Relaxed structures from a DFT study of interstitial Ru in Al2O3 (R-3c)

They can include metastable forms and reference structures, such as a clean host or a free molecule. Learned potentials proposed many of the starting structures, and made any amorphous part.

A periodic cell (Al76O114Ru, charge +2), relaxed in HSE06:
191
Lattice="4.7596 10.9917 -4.3321 7.1393 -9.6178 -4.3321 -11.8989 -1.374 -4.3321" pbc="T T T"
Al 0.012 -0.003 -11.08
Al 0.01 -2.751 -10.596
Al -2.339 1.397 -10.631
Al 2.369 1.376 -10.58
O -3.174 -0.056 -9.933
O 1.656 -2.866 -9.752
O 4.026 -1.268 -9.757
O -3.106 -5.379 -9.743
O -0.922 -4.12 -9.747
O -3.124 -2.851 -9.734
O -0.703 -1.267 -9.748
O 1.461 -0.001 -9.746
O 6.204 -0.014 -9.727
O -0.717 1.264 -9.745
O 4.016 1.256 -9.75
O -3.109 2.842 -9.734
O 1.647 2.863 -9.74
O -0.928 4.122 -9.743
O -3.11 5.384 -9.747
Al -2.346 -1.371 -8.951
Al -4.779 2.776 -8.951
Al -4.763 -5.501 -8.906
Al 0.006 -5.486 -8.898
Al 2.376 -1.38 -8.91
Al 7.147 -1.395 -8.917
Al 0.006 2.748 -8.906
Al 4.736 2.752 -8.917
Al -2.391 6.871 -8.898
Ru -4.76 0 -8.731
Al -4.756 -8.238 -8.42
Al -2.374 -4.131 -8.432
Al 2.386 -4.121 -8.425
Al 0.008 -0.002 -8.432
Al 4.749 -0.02 -8.417
Al 9.542 0.001 -8.417
Al -2.374 4.132 -8.432
Al 2.373 4.122 -8.42
Al -4.763 8.25 -8.425
O -3.837 -9.615 -7.582
O -6.407 -8.339 -7.582
O -1.673 -8.35 -7.57
O -4.035 -6.76 -7.575
O 0.744 -6.78 -7.6
O -6.217 -5.483 -7.57
O -1.451 -5.504 -7.588
O 3.307 -5.496 -7.587
O -4.022 -4.26 -7.582
O 0.732 -4.246 -7.586
O 5.49 -4.235 -7.582
O -6.408 -2.607 -7.58
O -1.651 -2.641 -7.584
O 3.101 -2.639 -7.586
O 7.88 -2.647 -7.582
O 0.918 -1.377 -7.582
O 5.675 -1.416 -7.618
O 10.449 -1.372 -7.575
O -1.677 -0.124 -7.58
O 3.106 -0.119 -7.575
O 7.869 -0.13 -7.635
O 0.718 1.48 -7.57
O 5.471 1.495 -7.635
O 10.288 1.502 -7.618
O -6.194 2.732 -7.58
O 3.286 2.744 -7.582
O -1.439 2.77 -7.582
O 8.078 2.759 -7.635
O -4.027 4.014 -7.584
O 0.732 4.009 -7.575
O 5.454 4.038 -7.618
O -6.406 5.606 -7.582
O -1.647 5.618 -7.588
O 3.106 5.607 -7.582
O 0.928 6.849 -7.57
O -3.828 6.879 -7.586
O -6.404 8.128 -7.586
O -1.64 8.157 -7.6
O -4.033 9.734 -7.587
O -3.864 -1.426 -7.471
O -6.443 -0.062 -7.471
O -3.972 1.489 -7.471
Al 7.139 1.374 -6.887
Al -7.147 -6.858 -6.742
Al -2.388 -6.864 -6.73
Al 2.384 -6.843 -6.718
Al -4.776 -2.854 -6.743
Al 0.019 -2.762 -6.747
Al 4.75 -2.756 -6.747
Al 9.533 -2.747 -6.742
Al -7.223 1.441 -6.743
Al -2.28 1.413 -6.743
Al 2.373 1.362 -6.742
Al -4.757 5.521 -6.747
Al 0 5.487 -6.73
Al 4.756 5.508 -6.747
Al -2.405 9.608 -6.718
Al -4.76 0 -6.525
Al -4.761 -5.524 -6.254
Al -0.007 -5.497 -6.255
Al -2.334 -1.451 -6.256
Al -7.23 -1.375 -6.256
Al 2.371 -1.38 -6.264
Al 7.139 -1.42 -6.299
Al -9.544 2.763 -6.254
Al -4.716 2.827 -6.256
Al 0.025 2.762 -6.254
Al 4.719 2.772 -6.299
Al -2.375 6.865 -6.255
Al 7.137 6.881 -6.264
Al 4.766 -5.488 -6.248
Al 2.383 6.86 -6.248
Al 2.38 -9.617 -6.072
O 6.297 0.029 -5.601
O 6.395 2.776 -5.601
O 4.05 -9.733 -5.395
O 1.644 -8.113 -5.395
O 6.416 -8.123 -5.427
O -0.933 -6.869 -5.427
O 3.839 -6.854 -5.418
O -3.116 -5.608 -5.412
O 1.648 -5.601 -5.424
O 6.414 -5.605 -5.408
O -5.494 -3.982 -5.415
O -0.735 -4.009 -5.423
O 4.027 -4.012 -5.414
O -3.321 -2.762 -5.389
O 6.212 -2.759 -5.413
O -8.063 -2.747 -5.413
O 1.449 -2.749 -5.42
O -10.244 -1.481 -5.423
O -0.729 -1.487 -5.413
O 4.013 -1.505 -5.416
O -5.48 -1.337 -5.434
O -3.241 0.045 -5.434
O -7.871 0.136 -5.389
O 1.652 0.111 -5.415
O -5.558 1.293 -5.434
O -10.439 1.381 -5.412
O -0.944 1.356 -5.415
O 3.852 1.383 -5.402
O -7.841 2.627 -5.415
O -3.087 2.627 -5.389
O 1.654 2.631 -5.411
O -5.487 4.235 -5.413
O -0.725 4.228 -5.412
O 4.023 4.244 -5.413
O -3.3 5.491 -5.423
O 1.457 5.492 -5.408
O 6.208 5.522 -5.416
O -0.724 6.749 -5.427
O 4.03 6.762 -5.414
O 1.663 8.347 -5.418
O 6.413 8.363 -5.42
O 3.845 9.618 -5.424
Al 4.774 -8.225 -4.585
Al -2.37 -4.14 -4.561
Al 2.376 -4.116 -4.578
Al -9.54 0.001 -4.561
Al 0.005 -0.009 -4.566
Al 4.745 -0.03 -4.619
Al -2.369 4.14 -4.561
Al 2.377 4.128 -4.574
Al 4.766 8.244 -4.578
Al -4.76 0 -4.207
Al 2.367 -6.85 -4.085
Al -0.003 -2.753 -4.092
Al 4.753 -2.753 -4.1
Al 2.368 1.374 -4.1
Al 0.003 5.49 -4.088
Al 4.758 5.504 -4.1
Al -4.732 -2.794 -4.05
Al -7.194 1.373 -4.05
Al -2.354 1.422 -4.05
O 0.922 -4.114 -3.254
O -1.654 -2.863 -3.255
O 3.107 -2.854 -3.25
O 0.716 -1.258 -3.254
O -1.485 -0.002 -3.268
O 3.297 0.003 -3.252
O 0.718 1.261 -3.255
O 3.103 -5.378 -3.243
O -4.046 -1.296 -3.177
O -6.239 0.03 -3.177
O -3.994 1.267 -3.177
O -1.636 2.876 -3.238
O 3.081 2.866 -3.25
O 0.922 4.126 -3.243
O 3.119 5.378 -3.238
Al -2.359 -1.39 -2.385
Al 2.357 -1.383 -2.415
Al 0.008 2.753 -2.398
Al 0.002 0.007 -1.923

A periodic cell (Al76O114Ru, charge +3, net moment 1 μB), relaxed in HSE06:
191
Lattice="4.7596 10.9917 -4.3321 7.1393 -9.6178 -4.3321 -11.8989 -1.374 -4.3321" pbc="T T T"
Al 0.022 -0.017 -11.051
Al 0.003 -2.757 -10.582
Al 2.383 1.382 -10.585
Al -2.38 1.373 -10.392
O -3.106 -2.867 -9.752
O 4.027 -1.259 -9.754
O 1.462 0.003 -9.752
O 4.04 1.266 -9.759
O 1.655 2.865 -9.752
O -3.113 5.387 -9.751
O -3.107 -5.391 -9.745
O -0.923 -4.125 -9.741
O 1.65 -2.858 -9.748
O -0.719 -1.267 -9.748
O -3.311 -0.014 -9.718
O 6.201 -0.019 -9.742
O -0.713 1.262 -9.718
O -3.116 2.874 -9.717
O -0.923 4.133 -9.747
Al -4.75 -5.482 -8.898
Al -0.001 -5.487 -8.906
Al -2.37 -1.401 -8.91
Al 2.385 -1.374 -8.912
Al 7.127 -1.386 -8.895
Al 4.742 2.749 -8.898
Al -4.787 2.752 -8.909
Al 0.018 2.77 -8.909
Al -2.382 6.875 -8.911
Al -4.717 -8.201 -8.376
Al -2.378 -4.127 -8.418
Al 2.37 -4.105 -8.431
Al 9.538 -0.06 -8.38
Al -4.778 -0.022 -8.42
Al 0.028 -0.005 -8.42
Al 4.751 0.003 -8.422
Al -2.389 4.149 -8.419
Al 2.383 4.126 -8.417
Al -4.759 8.234 -8.423
O -3.855 -9.621 -7.592
O -1.66 -8.356 -7.585
O 0.704 -6.751 -7.585
O -4.018 -6.741 -7.575
O -6.212 -5.501 -7.594
O -1.459 -5.492 -7.575
O 3.328 -5.496 -7.579
O -4.03 -4.233 -7.582
O 0.734 -4.237 -7.573
O 5.492 -4.237 -7.583
O -6.412 -2.637 -7.588
O -1.647 -2.639 -7.579
O 3.114 -2.635 -7.585
O 7.872 -2.63 -7.584
O -3.836 -1.386 -7.582
O 0.929 -1.374 -7.578
O 5.69 -1.365 -7.585
O 10.451 -1.395 -7.574
O -6.414 -0.117 -7.577
O -1.644 -0.126 -7.612
O 3.11 -0.113 -7.588
O 7.876 -0.096 -7.592
O -4.047 1.486 -7.612
O 0.738 1.493 -7.583
O 5.49 1.491 -7.593
O -6.222 2.744 -7.578
O 3.301 2.748 -7.582
O -1.449 2.762 -7.612
O -4.041 4.015 -7.582
O 0.728 4.016 -7.578
O 5.467 4.012 -7.576
O -6.41 5.605 -7.582
O -1.654 5.614 -7.577
O 3.104 5.604 -7.575
O -3.836 6.872 -7.588
O 0.922 6.879 -7.572
O -6.417 8.13 -7.593
O -1.653 8.138 -7.584
O -4.042 9.732 -7.586
O -6.372 -8.349 -7.517
O 10.232 1.451 -7.518
O 8.035 2.78 -7.516
Al -2.38 1.374 -6.938
Al -2.372 -6.865 -6.729
Al -7.138 -6.84 -6.718
Al 2.286 -6.777 -6.737
Al -4.766 -2.756 -6.748
Al 9.52 -2.759 -6.729
Al 0.009 -2.746 -6.745
Al 4.76 -2.708 -6.745
Al -7.143 1.365 -6.744
Al 2.389 1.372 -6.747
Al 7.113 1.361 -6.719
Al -4.763 5.505 -6.747
Al -0.006 5.503 -6.744
Al 4.751 5.499 -6.73
Al -2.414 9.599 -6.745
Al -0.037 -5.475 -6.252
Al -7.148 -1.379 -6.268
Al -2.382 -1.404 -6.279
Al 2.388 -1.378 -6.268
Al 7.145 -1.382 -6.253
Al 4.75 2.749 -6.25
Al -9.485 2.766 -6.252
Al -4.782 2.764 -6.278
Al 0.026 2.76 -6.278
Al 2.38 6.83 -6.252
Al -2.381 6.88 -6.268
Al 7.13 6.867 -6.252
Al 2.258 -9.656 -6.249
Al -4.754 -5.488 -6.25
Al 4.786 -5.373 -6.248
O -3.147 0.105 -5.48
O -0.896 1.341 -5.481
O -3.092 2.67 -5.479
O 3.978 -9.696 -5.4
O 6.401 -8.221 -5.401
O 1.672 -8.111 -5.419
O -0.92 -6.866 -5.413
O 3.889 -6.817 -5.396
O -3.107 -5.607 -5.409
O 1.65 -5.601 -5.411
O 6.42 -5.643 -5.419
O -5.489 -4.011 -5.416
O -0.734 -4 -5.413
O 4.023 -3.982 -5.411
O -8.061 -2.752 -5.422
O 6.217 -2.758 -5.426
O -3.307 -2.743 -5.403
O 1.453 -2.742 -5.414
O -10.223 -1.493 -5.412
O -5.501 -1.503 -5.422
O -0.738 -1.474 -5.409
O 4.035 -1.482 -5.423
O -7.86 0.112 -5.412
O 1.672 0.109 -5.421
O 6.411 0.106 -5.419
O -10.447 1.364 -5.413
O -5.664 1.376 -5.406
O 3.839 1.374 -5.415
O -7.857 2.634 -5.411
O 1.649 2.63 -5.404
O 6.401 2.629 -5.415
O -5.482 4.235 -5.405
O -0.737 4.217 -5.405
O 4.029 4.234 -5.409
O -3.311 5.517 -5.423
O 1.45 5.487 -5.412
O 6.21 5.495 -5.419
O -0.733 6.751 -5.413
O 4.025 6.756 -5.412
O 1.647 8.358 -5.414
O 6.405 8.359 -5.424
O 3.811 9.618 -5.418
Al -2.387 -4.128 -4.573
Al 2.377 -4.103 -4.562
Al -9.503 -0.009 -4.564
Al -4.802 -0.043 -4.621
Al 0.057 -0.019 -4.615
Al 4.757 -0.004 -4.58
Al 2.388 4.119 -4.575
Al -2.399 4.181 -4.617
Al 4.769 8.226 -4.566
Al -2.374 1.368 -4.478
Al 4.753 -8.238 -4.187
Al 2.323 -6.852 -4.05
Al -4.769 -2.762 -4.099
Al 0.003 -2.768 -4.103
Al 4.767 -2.742 -4.092
Al -7.156 1.382 -4.101
Al 2.397 1.372 -4.099
Al 0.012 5.507 -4.102
Al 4.754 5.495 -4.086
O 3.117 -5.396 -3.256
O 0.926 -4.128 -3.251
O -1.643 -2.888 -3.254
O 3.114 -2.871 -3.253
O 0.73 -1.269 -3.254
O -1.509 -0.054 -3.269
O -6.212 0.009 -3.252
O 3.3 -0.004 -3.252
O -4.022 1.35 -3.264
O -1.598 2.826 -3.265
O 0.938 4.14 -3.255
O -4.041 -1.227 -3.246
O 0.707 1.24 -3.246
O 3.1 2.855 -3.238
O 3.112 5.381 -3.243
Al -2.406 -1.498 -2.417
Al 2.416 -1.396 -2.413
Al 0.122 2.785 -2.416
Ru -2.38 1.374 -2.166
Al 0.093 -0.094 -1.928

A periodic cell (Al76O114Ru, charge +2), relaxed in HSE06:
191
Lattice="4.7596 10.9917 -4.3321 7.1393 -9.6178 -4.3321 -11.8989 -1.374 -4.3321" pbc="T T T"
Al -0.009 -0.008 -11.069
Al 0.009 -2.74 -10.592
Al 2.373 1.328 -10.566
Al -2.384 1.375 -10.591
O -3.178 -5.358 -9.774
O -3.304 0.006 -9.753
O -0.726 1.263 -9.757
O -0.94 -4.124 -9.75
O 1.652 -2.864 -9.741
O -3.109 -2.846 -9.75
O -0.729 -1.261 -9.75
O 4.029 -1.26 -9.746
O 1.451 -0.013 -9.743
O 6.215 0.001 -9.747
O 4.028 1.267 -9.75
O 1.663 2.83 -9.691
O -3.106 2.861 -9.747
O -0.916 4.122 -9.75
O -3.105 5.384 -9.746
Al -4.854 -5.466 -8.908
Al 0.074 -5.43 -8.908
Al 2.38 -1.38 -8.898
Al 7.14 -1.367 -8.909
Al -2.376 -1.341 -8.91
Al -4.753 2.743 -8.909
Al -0.022 2.736 -8.89
Al 4.78 2.734 -8.89
Al -2.384 6.872 -8.898
Ru -2.38 -6.87 -8.665
Al -4.833 -8.31 -8.421
Al 2.41 -4.108 -8.419
Al -2.4 -4.025 -8.421
Al -4.755 -0.003 -8.431
Al 0.001 -0.004 -8.42
Al 4.759 -0.008 -8.421
Al 9.519 0.005 -8.431
Al -2.386 4.126 -8.421
Al -4.763 8.21 -8.419
Al 2.38 4.121 -8.255
O -3.82 -9.616 -7.58
O -6.437 -8.361 -7.579
O -1.582 -8.382 -7.555
O -4.088 -6.805 -7.555
O 0.718 -6.744 -7.58
O -6.229 -5.49 -7.58
O 3.303 -5.495 -7.579
O -1.469 -5.423 -7.555
O -4.038 -4.25 -7.58
O 0.741 -4.227 -7.58
O 5.49 -4.236 -7.573
O -6.412 -2.636 -7.579
O -1.642 -2.611 -7.579
O 3.114 -2.632 -7.576
O 7.871 -2.642 -7.579
O -3.833 -1.376 -7.588
O 0.926 -1.373 -7.578
O 5.685 -1.375 -7.582
O 10.448 -1.362 -7.586
O -6.402 -0.124 -7.586
O -1.652 -0.104 -7.587
O 3.108 -0.115 -7.584
O 7.87 -0.115 -7.583
O -4.034 1.485 -7.583
O 0.721 1.483 -7.582
O 5.489 1.481 -7.583
O 10.247 1.49 -7.588
O -6.223 2.747 -7.58
O -1.461 2.749 -7.583
O 3.309 2.736 -7.555
O 8.055 2.743 -7.587
O -4.033 4.008 -7.582
O 0.716 4.009 -7.555
O 5.494 4.004 -7.582
O -6.413 5.606 -7.573
O -1.653 5.609 -7.584
O 3.115 5.619 -7.555
O -3.835 6.863 -7.576
O 0.924 6.877 -7.582
O -6.41 8.13 -7.579
O -1.652 8.128 -7.578
O -4.03 9.715 -7.58
Al 9.526 -2.702 -6.763
Al -7.103 1.344 -6.763
Al -7.155 -6.871 -6.731
Al 2.392 -6.874 -6.737
Al -4.762 -2.736 -6.737
Al 0.007 -2.734 -6.731
Al 4.758 -2.744 -6.738
Al -2.383 1.372 -6.744
Al 2.373 1.35 -6.743
Al 7.143 1.371 -6.744
Al -4.755 5.494 -6.738
Al -0.016 5.513 -6.743
Al 4.783 5.501 -6.743
Al -2.371 9.605 -6.731
Al -2.38 -6.87 -6.396
Al 2.381 -9.623 -6.259
Al 4.748 -5.492 -6.26
Al -7.137 -1.387 -6.26
Al -2.376 -1.371 -6.259
Al 2.379 -1.378 -6.253
Al 7.131 -1.362 -6.266
Al -4.744 2.749 -6.266
Al -0.023 2.742 -6.255
Al 4.776 2.73 -6.255
Al -2.383 6.872 -6.253
Al 2.387 6.893 -6.255
Al 7.143 6.871 -6.253
Al -4.796 -5.467 -6.234
Al 0.043 -5.48 -6.234
O 4.026 -9.735 -5.421
O 1.649 -8.131 -5.425
O 6.399 -8.14 -5.417
O 3.837 -6.871 -5.418
O -0.903 -6.845 -5.359
O -3.14 -5.604 -5.359
O 1.665 -5.607 -5.411
O 6.421 -5.622 -5.417
O -5.496 -3.999 -5.411
O -0.732 -4.016 -5.418
O 4.034 -4.008 -5.409
O -3.302 -2.751 -5.425
O 1.456 -2.752 -5.414
O -8.065 -2.747 -5.409
O 6.2 -2.727 -5.418
O -10.257 -1.512 -5.418
O -5.487 -1.486 -5.418
O -0.728 -1.489 -5.415
O 4.024 -1.483 -5.41
O -7.861 0.127 -5.418
O -3.102 0.11 -5.421
O 1.648 0.109 -5.414
O 6.411 0.115 -5.419
O -10.429 1.301 -5.442
O -5.669 1.367 -5.417
O -0.925 1.372 -5.413
O 3.836 1.366 -5.415
O -3.106 2.633 -5.419
O 1.645 2.624 -5.442
O 6.413 2.634 -5.413
O -7.811 2.683 -5.442
O -5.461 4.238 -5.418
O -0.734 4.239 -5.415
O 4.044 4.234 -5.442
O -3.295 5.5 -5.41
O 1.45 5.507 -5.442
O 6.221 5.494 -5.414
O -0.729 6.762 -5.414
O 4.039 6.76 -5.415
O 6.411 8.347 -5.41
O 1.652 8.358 -5.413
O 3.834 9.616 -5.419
Al 2.38 4.122 -4.742
Al 4.729 -8.258 -4.578
Al -2.378 -4.098 -4.558
Al 2.384 -4.12 -4.566
Al -9.498 -0.097 -4.576
Al -4.732 -0.02 -4.578
Al -0.007 -0.004 -4.577
Al 4.763 -0.001 -4.577
Al -2.382 4.119 -4.577
Al 4.759 8.247 -4.577
Al 2.383 -6.868 -4.088
Al -4.763 -2.747 -4.088
Al 0.007 -2.745 -4.088
Al 4.732 -2.729 -4.087
Al -7.045 1.343 -4.089
Al 2.379 1.349 -4.107
Al -2.384 1.371 -4.099
Al -0.02 5.509 -4.107
Al 4.782 5.506 -4.107
O 0.926 -4.121 -3.252
O -1.648 -2.858 -3.251
O -4.024 -1.266 -3.255
O 0.728 -1.26 -3.25
O -1.456 0.003 -3.251
O -4.034 1.259 -3.256
O -1.665 2.858 -3.254
O 3.14 2.855 -3.306
O 0.904 4.096 -3.306
O 3.096 5.413 -3.306
O 3.106 -5.382 -3.246
O 3.102 -2.858 -3.244
O -6.199 -0.021 -3.247
O 3.302 0.002 -3.24
O 0.732 1.268 -3.247
Al -2.379 -1.37 -2.412
Al 2.376 -1.378 -2.406
Al -0.043 2.731 -2.431
Al 2.38 4.121 -2.269
Al -0.007 -0.014 -1.934

A periodic cell (Al76O114Ru, charge +1, net moment 1 μB), relaxed in HSE06:
191
Lattice="4.7596 10.9917 -4.3321 7.1393 -9.6178 -4.3321 -11.8989 -1.374 -4.3321" pbc="T T T"
Al -0.006 -0.008 -11.068
Al 0.006 -2.741 -10.594
Al 2.399 1.307 -10.552
Al -2.381 1.38 -10.592
O -3.244 -5.221 -9.896
O -0.938 -4.114 -9.763
O -3.11 -2.794 -9.762
O 6.222 -0.007 -9.75
O -0.726 1.263 -9.752
O -3.105 5.383 -9.75
O 1.654 -2.865 -9.746
O -0.726 -1.256 -9.75
O 4.034 -1.276 -9.741
O -3.306 0.02 -9.748
O 1.455 -0.02 -9.733
O 4.044 1.229 -9.702
O 1.665 2.815 -9.678
O -3.108 2.863 -9.747
O -0.919 4.12 -9.747
Al -4.824 -5.46 -8.936
Al 0.054 -5.438 -8.907
Al 2.384 -1.387 -8.895
Al 7.14 -1.367 -8.916
Al -2.377 -1.333 -8.91
Al -4.754 2.747 -8.903
Al -0.019 2.737 -8.891
Al 4.783 2.727 -8.884
Al -2.376 6.867 -8.907
Ru -2.38 -6.87 -8.664
Al -2.4 -4.041 -8.455
Al -4.813 -8.302 -8.422
Al 2.408 -4.114 -8.421
Al -4.763 0.002 -8.423
Al 0.004 -0.005 -8.419
Al 4.759 -0.008 -8.413
Al 9.515 0.012 -8.434
Al -2.385 4.122 -8.426
Al -4.761 8.202 -8.42
Al 2.381 4.118 -8.28
O -3.821 -9.627 -7.567
O -6.435 -8.361 -7.582
O 0.725 -6.75 -7.57
O -6.236 -5.481 -7.589
O 3.306 -5.498 -7.58
O -1.428 -5.386 -7.562
O -4.034 -4.243 -7.594
O 0.756 -4.22 -7.58
O 5.488 -4.23 -7.578
O -6.414 -2.63 -7.58
O -1.646 -2.609 -7.588
O 3.113 -2.634 -7.576
O 7.856 -2.604 -7.628
O -3.838 -1.368 -7.581
O 0.924 -1.375 -7.575
O 5.677 -1.368 -7.579
O 10.444 -1.354 -7.596
O -6.412 -0.112 -7.577
O -1.651 -0.101 -7.586
O 3.106 -0.119 -7.572
O 7.865 -0.098 -7.588
O -4.034 1.486 -7.579
O 0.721 1.481 -7.574
O 5.492 1.483 -7.57
O 10.246 1.49 -7.584
O -6.22 2.749 -7.582
O -1.461 2.748 -7.582
O 3.309 2.737 -7.551
O 8.055 2.749 -7.586
O -4.031 4.006 -7.582
O 0.718 4.007 -7.559
O 5.496 4.005 -7.578
O -6.413 5.606 -7.577
O -1.652 5.603 -7.589
O 3.116 5.615 -7.561
O -3.833 6.849 -7.581
O 0.928 6.869 -7.592
O -6.413 8.125 -7.579
O -1.646 8.119 -7.584
O -4.029 9.663 -7.568
O -4.129 -6.794 -7.547
O -1.515 -8.52 -7.433
Al 9.5 -2.682 -6.778
Al -7.146 -6.866 -6.739
Al 2.389 -6.876 -6.736
Al -4.76 -2.743 -6.744
Al 0.002 -2.74 -6.738
Al 4.757 -2.739 -6.736
Al -7.121 1.363 -6.738
Al -2.384 1.372 -6.74
Al 2.373 1.353 -6.734
Al 7.145 1.38 -6.737
Al -4.757 5.489 -6.737
Al -0.014 5.509 -6.747
Al 4.781 5.501 -6.743
Al -2.367 9.594 -6.729
Al -2.356 -6.932 -6.431
Al 2.383 -9.627 -6.261
Al -4.778 -5.486 -6.26
Al 4.751 -5.491 -6.261
Al -7.138 -1.38 -6.254
Al -2.377 -1.374 -6.263
Al 2.375 -1.376 -6.251
Al 7.127 -1.351 -6.268
Al -4.752 2.743 -6.258
Al -0.021 2.742 -6.254
Al -2.385 6.863 -6.26
Al 2.387 6.89 -6.263
Al 7.144 6.871 -6.257
Al 0.033 -5.481 -6.247
Al 4.774 2.734 -6.25
O -7.771 2.672 -5.45
O 4.027 -9.733 -5.421
O 1.651 -8.137 -5.419
O 6.384 -8.146 -5.417
O -0.897 -6.855 -5.356
O 3.834 -6.869 -5.417
O -3.118 -5.626 -5.38
O 1.661 -5.607 -5.411
O 6.415 -5.616 -5.427
O -5.486 -4.011 -5.421
O -0.725 -4.013 -5.415
O 4.029 -4.006 -5.415
O -8.06 -2.755 -5.416
O -3.299 -2.757 -5.429
O 1.456 -2.749 -5.412
O 6.185 -2.714 -5.422
O -10.252 -1.513 -5.409
O -5.484 -1.493 -5.417
O -0.728 -1.487 -5.417
O 4.016 -1.477 -5.406
O -7.865 0.121 -5.403
O -3.1 0.108 -5.419
O 1.647 0.112 -5.409
O 6.406 0.124 -5.413
O -10.47 1.264 -5.435
O -5.663 1.359 -5.408
O -0.926 1.373 -5.413
O 3.832 1.374 -5.405
O -3.106 2.632 -5.417
O 1.644 2.628 -5.436
O 6.411 2.64 -5.408
O -5.464 4.238 -5.415
O -0.736 4.238 -5.419
O 4.042 4.235 -5.438
O -3.295 5.494 -5.412
O 1.451 5.506 -5.447
O 6.221 5.495 -5.415
O -0.732 6.76 -5.427
O 4.039 6.762 -5.423
O 6.411 8.344 -5.411
O 1.654 8.362 -5.425
O 3.836 9.618 -5.422
Al 2.379 4.125 -4.717
Al 4.732 -8.253 -4.576
Al -2.375 -4.113 -4.572
Al 2.383 -4.119 -4.57
Al -4.736 -0.02 -4.576
Al -0.006 -0.003 -4.573
Al 4.758 0.003 -4.569
Al -2.381 4.117 -4.576
Al 4.756 8.248 -4.578
Al -9.499 -0.082 -4.542
Al 2.381 -6.865 -4.089
Al -4.757 -2.752 -4.096
Al 0.007 -2.745 -4.092
Al 4.737 -2.729 -4.089
Al -7.074 1.337 -4.061
Al -2.382 1.37 -4.095
Al 2.376 1.364 -4.093
Al -0.023 5.516 -4.113
Al 4.779 5.506 -4.106
O 0.926 -4.122 -3.252
O -1.646 -2.861 -3.256
O -4.015 -1.272 -3.259
O -1.455 0 -3.253
O -1.66 2.858 -3.254
O 3.119 2.877 -3.285
O 0.898 4.106 -3.309
O 3.095 5.427 -3.319
O 3.107 -5.381 -3.248
O 3.1 -2.856 -3.246
O 0.729 -1.261 -3.248
O -6.185 -0.034 -3.244
O 3.299 0.008 -3.236
O -4.028 1.258 -3.25
O 0.726 1.264 -3.25
Al -2.375 -1.373 -2.414
Al 2.377 -1.375 -2.402
Al -0.033 2.732 -2.418
Al 2.357 4.183 -2.234
Al -0.001 -0.008 -1.927
